Relaxed structures: Pnma MoO3(100) on Cmcm Gd3NbO7(010)

4 cells of MoO3(100) on 1 of Gd3NbO7(010), with [010] along [100]; the film is strained by +0.8% and −3.7% in the plane and +1.1% along its normal. The learned potential PET-MAD placed the film on the substrate, for up to three pairs of terminations. DFT then relaxed up to 6 Å on each side of the interface, with the rest of the substrate held and the rest of the film rigid, and the same atoms of each slab alone.

The interface (24 Gd, 24 Mo, 8 Nb and 128 O atoms), relaxed in r2SCAN+rVV10:
184
Lattice="7.4295 0 0 0 7.5122 0 0 0 57.6" pbc="T T F"
O 7.335 5.635 7.165
Gd 1.547 5.61 8.425
Gd 5.756 5.65 8.493
O 3.644 5.625 9.194
O 1.539 0.115 9.424
O 1.534 3.604 9.444
O 5.791 0.143 9.524
O 5.805 3.636 9.481
O 7.403 5.635 10.072
Nb 7.361 0.064 10.619
Nb 7.415 3.691 10.607
Gd 3.731 3.886 10.741
Gd 3.456 7.41 10.697
O 7.427 1.883 11.383
O 3.72 1.876 11.793
O 1.428 4.003 12.013
O 5.974 3.968 12.035
O 1.549 7.329 11.983
O 3.734 5.658 12.05
O 6.204 7.237 12.13
Gd 1.722 1.889 13.088
Gd 5.713 1.872 13.087
Gd 1.943 5.657 13.442
Gd 5.481 5.612 13.47
O 0 1.878 14.462
O 0 5.634 14.529
O 2.255 0.239 14.591
O 5.174 0.239 14.591
O 2.255 3.517 14.591
O 5.174 3.517 14.591
O 3.715 5.634 15.197
Gd 0 0 15.895
Nb 3.715 0 15.895
Gd 0 3.756 15.895
Nb 3.715 3.756 15.895
O 3.715 1.878 16.593
O 2.255 3.995 17.199
O 5.174 3.995 17.199
O 2.255 7.274 17.199
O 5.174 7.274 17.199
O 0 1.878 17.261
O 0 5.634 17.328
Gd 1.99 1.878 18.339
Gd 5.439 1.878 18.339
Gd 1.725 5.634 18.722
Gd 5.705 5.634 18.722
O 3.715 1.878 19.733
O 3.715 5.634 19.801
O 1.46 0.239 19.862
O 5.97 0.239 19.862
O 1.46 3.517 19.862
O 5.97 3.517 19.862
O 0 5.634 20.469
Nb 0 0 21.166
Gd 3.715 0 21.166
Nb 0 3.756 21.166
Gd 3.715 3.756 21.166
O 0 1.878 21.864
O 3.715 1.878 22.532
O 1.46 3.995 22.471
O 5.97 3.995 22.471
O 1.46 7.274 22.471
O 5.97 7.274 22.471
O 3.715 5.634 22.6
Gd 1.763 1.903 23.603
Gd 5.667 1.854 23.597
Gd 5.423 5.612 24.019
Gd 2.005 5.651 24.018
O 7.426 1.888 25.036
O 4.981 3.463 25.029
O 5.218 0.202 25.098
O 2.403 0.286 25.057
O 2.204 3.554 25.116
O 0.001 5.63 25.258
O 3.714 5.633 25.802
Gd 7.242 0.106 26.35
Gd 0.216 3.651 26.375
Nb 3.757 3.788 26.531
Nb 3.678 7.474 26.529
O 3.72 1.875 27.242
O 5.325 3.896 27.609
O 5.309 7.415 27.632
O 2.144 3.839 27.675
O 2.148 7.353 27.654
O 0.018 1.87 27.854
Gd 1.983 1.815 28.804
Gd 5.457 1.893 28.751
O 6.034 0.327 30.413
O 3.739 1.314 30.365
O 1.404 3.539 30.494
O 5.288 3.684 30.529
O 1.175 0.452 30.562
Mo 4.796 0.544 31.625
O 5.048 5.917 32.025
Mo 1.486 3.983 32.148
O 1.43 5.729 32.103
Mo 5.204 4.177 32.164
Mo 1.275 0.329 32.276
O 5.226 1.977 32.498
O 3.327 3.859 32.601
O 3.158 0.045 32.665
O 1.349 2.079 32.657
O 6.987 3.984 32.68
O 7.042 0.002 32.831
O 5.148 3.884 34.449
O 1.443 3.962 34.51
O 1.427 0.078 34.594
O 5.118 0.168 34.671
O 3.261 1.956 34.78
O 7.032 1.957 34.804
O 3.337 5.676 34.774
O 6.95 5.676 34.824
Mo 3.291 3.691 35.082
Mo 7.016 3.691 35.082
Mo 3.27 7.427 35.081
Mo 6.925 7.427 35.077
O 3.274 0.017 36.746
O 6.989 0.017 36.746
O 3.274 3.773 36.746
O 6.989 3.773 36.746
O 1.416 1.896 37.35
O 5.131 1.896 37.35
O 1.416 5.652 37.35
O 5.131 5.652 37.35
Mo 1.417 1.819 39.02
Mo 5.132 1.819 39.02
Mo 1.417 5.575 39.02
Mo 5.132 5.575 39.02
O 1.42 0.083 39.321
O 5.134 0.083 39.321
O 1.42 3.839 39.321
O 5.134 3.839 39.321
O 3.277 2.028 39.535
O 6.991 2.028 39.535
O 3.277 5.784 39.535
O 6.991 5.784 39.535
O 1.419 2.018 41.439
O 5.134 2.018 41.439
O 1.419 5.775 41.439
O 5.134 5.775 41.439
O 3.277 0.209 41.657
O 6.992 0.209 41.657
O 3.277 3.966 41.657
O 6.992 3.966 41.657
Mo 3.277 2.23 41.955
Mo 6.992 2.23 41.955
Mo 3.277 5.986 41.955
Mo 6.992 5.986 41.955
O 3.278 2.152 43.627
O 6.993 2.152 43.627
O 3.278 5.908 43.627
O 6.993 5.908 43.627
O 1.421 0.274 44.239
O 5.136 0.274 44.239
O 1.421 4.03 44.239
O 5.136 4.03 44.239
Mo 1.419 0.35 45.906
Mo 5.134 0.35 45.906
Mo 1.419 4.107 45.906
Mo 5.134 4.107 45.906
O 1.401 2.095 46.211
O 5.116 2.095 46.211
O 1.401 5.851 46.211
O 5.116 5.851 46.211
O 3.264 0.149 46.414
O 6.979 0.149 46.414
O 3.264 3.905 46.414
O 6.979 3.905 46.414
O 1.407 0.178 48.347
O 5.121 0.178 48.347
O 1.407 3.934 48.347
O 5.121 3.934 48.347
O 3.262 1.988 48.57
O 6.977 1.988 48.57
O 3.262 5.744 48.57
O 6.977 5.744 48.57
Mo 3.266 3.74 48.872
Mo 6.98 3.74 48.872
Mo 3.266 7.496 48.872
Mo 6.98 7.496 48.872
O 3.267 0.063 50.533
O 6.982 0.063 50.533
O 3.267 3.82 50.533
O 6.982 3.82 50.533

The strained slab of Pnma MoO3(100) alone (24 Mo and 72 O atoms), relaxed in r2SCAN+rVV10:
96
Lattice="7.4295 0 0 0 7.5122 0 0 0 33.6" pbc="T T F"
O 1.457 0.212 6.822
O 5.148 3.742 6.813
O 1.434 3.967 6.821
O 5.172 7.5 6.814
Mo 1.459 0.296 8.483
Mo 5.15 3.655 8.474
Mo 1.436 4.052 8.482
Mo 5.174 7.411 8.475
O 5.181 1.904 8.778
O 1.472 2.041 8.789
O 5.187 5.659 8.776
O 1.466 5.797 8.788
O 3.321 0.072 8.997
O 7.037 0.083 8.998
O 3.313 3.84 8.997
O 7.03 3.828 8.998
O 1.462 0.111 10.927
O 5.177 0.081 10.925
O 5.172 3.839 10.926
O 1.458 3.866 10.927
O 3.322 1.912 11.142
O 7.039 1.912 11.143
O 3.323 5.668 11.143
O 7.039 5.668 11.142
Mo 3.302 3.659 11.444
Mo 7.018 3.658 11.444
Mo 3.309 7.415 11.444
Mo 7.025 7.415 11.444
O 3.305 3.746 13.11
O 7.02 3.746 13.11
O 3.305 7.502 13.11
O 7.02 7.502 13.11
O 1.448 1.869 13.713
O 5.162 1.869 13.713
O 1.448 5.625 13.713
O 5.162 5.625 13.713
Mo 1.449 1.793 15.383
Mo 5.164 1.793 15.383
Mo 1.449 5.549 15.383
Mo 5.164 5.549 15.383
O 1.451 0.057 15.685
O 5.166 0.057 15.685
O 1.451 3.813 15.685
O 5.166 3.813 15.685
O 3.308 2.002 15.899
O 7.023 2.002 15.899
O 3.308 5.758 15.899
O 7.023 5.758 15.899
O 1.451 1.992 17.802
O 5.166 1.992 17.802
O 1.451 5.748 17.802
O 5.166 5.748 17.802
O 3.309 0.183 18.02
O 7.024 0.183 18.02
O 3.309 3.939 18.02
O 7.024 3.939 18.02
Mo 3.308 2.204 18.319
Mo 7.023 2.204 18.319
Mo 3.308 5.96 18.319
Mo 7.023 5.96 18.319
O 3.31 2.125 19.99
O 7.024 2.125 19.99
O 3.31 5.881 19.99
O 7.024 5.881 19.99
O 1.452 0.247 20.602
O 5.167 0.247 20.602
O 1.452 4.004 20.602
O 5.167 4.004 20.602
Mo 1.451 0.324 22.27
Mo 5.165 0.324 22.27
Mo 1.451 4.08 22.27
Mo 5.165 4.08 22.27
O 1.432 2.068 22.575
O 5.147 2.068 22.575
O 1.432 5.824 22.575
O 5.147 5.824 22.575
O 3.295 0.123 22.778
O 7.01 0.123 22.778
O 3.295 3.879 22.778
O 7.01 3.879 22.778
O 1.438 0.152 24.711
O 5.153 0.152 24.711
O 1.438 3.908 24.711
O 5.153 3.908 24.711
O 3.293 1.961 24.934
O 7.008 1.961 24.934
O 3.293 5.717 24.934
O 7.008 5.717 24.934
Mo 3.297 3.714 25.235
Mo 7.012 3.714 25.235
Mo 3.297 7.47 25.235
Mo 7.012 7.47 25.235
O 3.298 0.037 26.896
O 7.013 0.037 26.896
O 3.298 3.793 26.896
O 7.013 3.793 26.896
